Relaxed surfaces of Nb2SiTe4 (P-1)

Miller indices refer to the conventional cell with roughly a = 6.4 Å, b = 7.9 Å, c = 8.1 Å, alpha = 75.4°, beta = 90.0°, gamma = 82.8°. A slab's termination, or an adsorbate's site, needn't be the most stable one. Unless it was free, the lattice is the bulk crystal's, which may come from another functional.

A (010) slab (8 Nb, 4 Si and 16 Te atoms), relaxed in r2SCAN+rVV10:
28
Lattice="6.3591 0 0 -0.0011 7.9245 0 0 0 25.7247" pbc="T T F"
Te 2.418 1.112 7.389
Te 5.939 2.836 7.39
Te 2.758 5.074 7.391
Te 5.596 6.796 7.39
Nb 0.341 0.689 9.27
Si 4.178 1.973 9.262
Nb 1.656 3.258 9.272
Nb 4.835 4.651 9.274
Si 0.997 5.936 9.265
Nb 3.519 7.219 9.27
Te 2.426 1.115 11.148
Te 5.931 2.825 11.149
Te 2.75 5.082 11.151
Te 5.601 6.797 11.151
Te 0.576 0.842 14.577
Te 3.759 3.085 14.574
Te 0.251 4.801 14.574
Te 3.428 7.057 14.576
Nb 2.66 1.269 16.454
Nb 5.841 2.663 16.454
Si 2.004 3.946 16.46
Nb 4.524 5.231 16.451
Nb 1.344 6.624 16.453
Si 5.181 7.909 16.463
Te 0.584 0.845 18.336
Te 3.763 3.087 18.334
Te 0.242 4.809 18.333
Te 3.42 7.046 18.334
